Relaxed point defects in Cs3InAs2 (Ibam)

Each is one defect in a periodic cell, named by the atoms that it adds and removes. Nearby atoms may have rearranged, and its site needn't be the most stable one. Unless it was free, the lattice is the bulk crystal's, which may come from another functional.

One interstitial H atom (As16Cs24HIn8, charge +1), loosely relaxed in r2SCAN+rVV10:
49
Lattice="8.3761 0 -7.1825 8.3761 0 7.1825 0 -15.7067 0" pbc="T T T"
Cs 8.38 -0.023 -5.39
In 8.254 -7.876 -5.341
As 9.873 -9.243 -3.679
As 5.662 -14.241 -3.601
Cs 10.717 -12.95 -3.596
Cs 6.537 -10.704 -3.566
As 6.876 -6.367 -3.596
Cs 6.064 -2.73 -3.589
As 11.113 -1.474 -3.592
Cs 10.246 -5.037 -3.521
Cs 4.244 -7.877 -1.851
In 4.197 -15.696 -1.801
Cs 8.39 -15.677 -1.8
Cs 12.561 -7.93 -1.83
In 8.389 -7.849 -1.819
In 12.569 -0.002 -1.797
H 0.738 -5.169 -0.368
As 2.73 -14.243 0.008
As 11.115 -14.237 0.003
Cs 6.048 -12.963 -0.004
Cs 14.44 -12.96 -0.004
Cs 1.872 -10.706 0.003
Cs 10.226 -10.667 -0.007
As 6.921 -9.272 -0.013
As 15.297 -9.305 -0.014
As 1.526 -6.446 -0.039
As 9.869 -6.415 -0.024
Cs 14.652 -5.082 -0.005
Cs 6.567 -5.02 -0.029
Cs 2.388 -2.687 0.014
Cs 10.68 -2.721 -0.006
As 14.022 -1.49 -0.006
As 5.671 -1.448 -0.003
In 4.203 -15.695 1.806
Cs 8.388 -15.704 1.799
In 8.4 -7.851 1.786
Cs 12.539 -7.918 1.79
Cs 4.26 -7.722 1.783
In 12.571 -0.008 1.794
Cs 6.491 -10.691 3.5
Cs 10.292 -5.059 3.512
As 5.663 -14.236 3.596
Cs 10.7 -12.969 3.586
As 9.862 -9.33 3.58
As 6.92 -6.381 3.601
Cs 6.073 -2.741 3.593
As 11.108 -1.469 3.598
In 8.312 -7.949 5.291
Cs 8.38 0.001 5.391

One interstitial H atom (As16Cs24HIn8, charge -1), relaxed in r2SCAN+rVV10:
49
Lattice="8.3761 0 -7.1825 8.3761 0 7.1825 0 -15.7067 0" pbc="T T T"
In 8.375 -7.892 -5.384
Cs 8.376 -0.123 -5.387
As 5.704 -14.371 -3.611
Cs 10.671 -12.954 -3.599
Cs 6.504 -10.69 -3.607
As 9.86 -9.326 -3.579
As 6.908 -6.41 -3.59
Cs 10.243 -5.103 -3.594
Cs 6.044 -2.795 -3.595
As 11.109 -1.488 -3.572
Cs 8.378 -15.703 -1.773
H 4.186 -10.995 -1.791
Cs 4.189 -8.093 -1.796
In 8.394 -7.854 -1.791
Cs 12.563 -7.845 -1.8
In 4.189 -0.049 -1.794
In 12.564 -0.004 -1.794
Cs 5.849 -12.762 -0.169
Cs 6.469 -5.133 -0.056
As 2.672 -14.371 0.021
As 11.123 -14.228 0.001
Cs 14.458 -12.954 0.01
Cs 1.868 -10.695 0.016
As 15.267 -9.32 -0.011
As 1.465 -6.414 0
As 9.863 -6.332 -0.023
Cs 14.886 -5.1 0.002
Cs 2.335 -2.795 0.007
Cs 10.664 -2.755 0.012
As 5.674 -1.498 0.013
As 14.021 -1.49 -0.018
Cs 10.248 -10.61 0.056
As 6.969 -9.241 0.057
Cs 8.377 -15.568 1.796
Cs 4.19 -7.834 1.783
In 8.375 -7.772 1.796
Cs 12.562 -7.825 1.813
In 4.203 -0.019 1.799
In 12.55 -0.019 1.792
Cs 6.509 -10.609 3.536
As 9.786 -9.243 3.533
As 5.628 -14.231 3.592
As 6.884 -6.331 3.612
Cs 10.277 -5.132 3.648
Cs 6.089 -2.757 3.58
As 11.081 -1.496 3.58
Cs 10.903 -12.759 3.762
Cs 8.375 -15.704 5.367
In 8.357 -7.853 5.379

One interstitial H atom (As16Cs24HIn8, atomic moments summing to 0.3 μB), loosely relaxed in r2SCAN+rVV10:
49
Lattice="8.3761 0 -7.1825 8.3761 0 7.1825 0 -15.7067 0" pbc="T T T"
In 8.268 -7.858 -5.367
Cs 8.377 -0.033 -5.391
As 9.852 -9.251 -3.677
As 5.667 -14.253 -3.608
Cs 10.729 -12.92 -3.589
Cs 6.535 -10.671 -3.573
As 6.882 -6.362 -3.606
Cs 6.05 -2.751 -3.58
As 11.104 -1.456 -3.593
Cs 10.253 -5.073 -3.527
In 4.202 -15.693 -1.804
Cs 8.389 -15.676 -1.803
Cs 4.236 -7.873 -1.816
Cs 12.55 -7.925 -1.831
In 8.388 -7.84 -1.815
In 12.572 -0.009 -1.796
H 0.716 -5.202 -0.323
As 2.723 -14.258 0.007
As 11.11 -14.258 -0.001
Cs 6.04 -12.939 -0.007
Cs 14.424 -12.94 -0.005
Cs 1.853 -10.67 0
Cs 10.24 -10.65 -0.006
As 6.925 -9.29 -0.013
As 15.266 -9.314 -0.015
As 1.584 -6.423 -0.05
As 9.881 -6.402 -0.019
Cs 14.666 -5.15 -0.013
Cs 6.56 -5.026 -0.022
Cs 2.42 -2.712 0.011
Cs 10.675 -2.736 -0.006
As 14.029 -1.49 -0.004
As 5.688 -1.417 -0.005
In 4.205 -15.696 1.804
Cs 8.386 -15.699 1.799
Cs 12.539 -7.92 1.78
In 8.396 -7.846 1.78
Cs 4.25 -7.73 1.759
In 12.572 -0.009 1.792
Cs 6.488 -10.664 3.514
Cs 10.298 -5.089 3.517
As 5.667 -14.256 3.599
Cs 10.715 -12.946 3.58
As 9.845 -9.33 3.585
As 6.931 -6.371 3.603
Cs 6.063 -2.76 3.586
As 11.099 -1.45 3.597
In 8.312 -7.933 5.312
Cs 8.378 -0.009 5.391
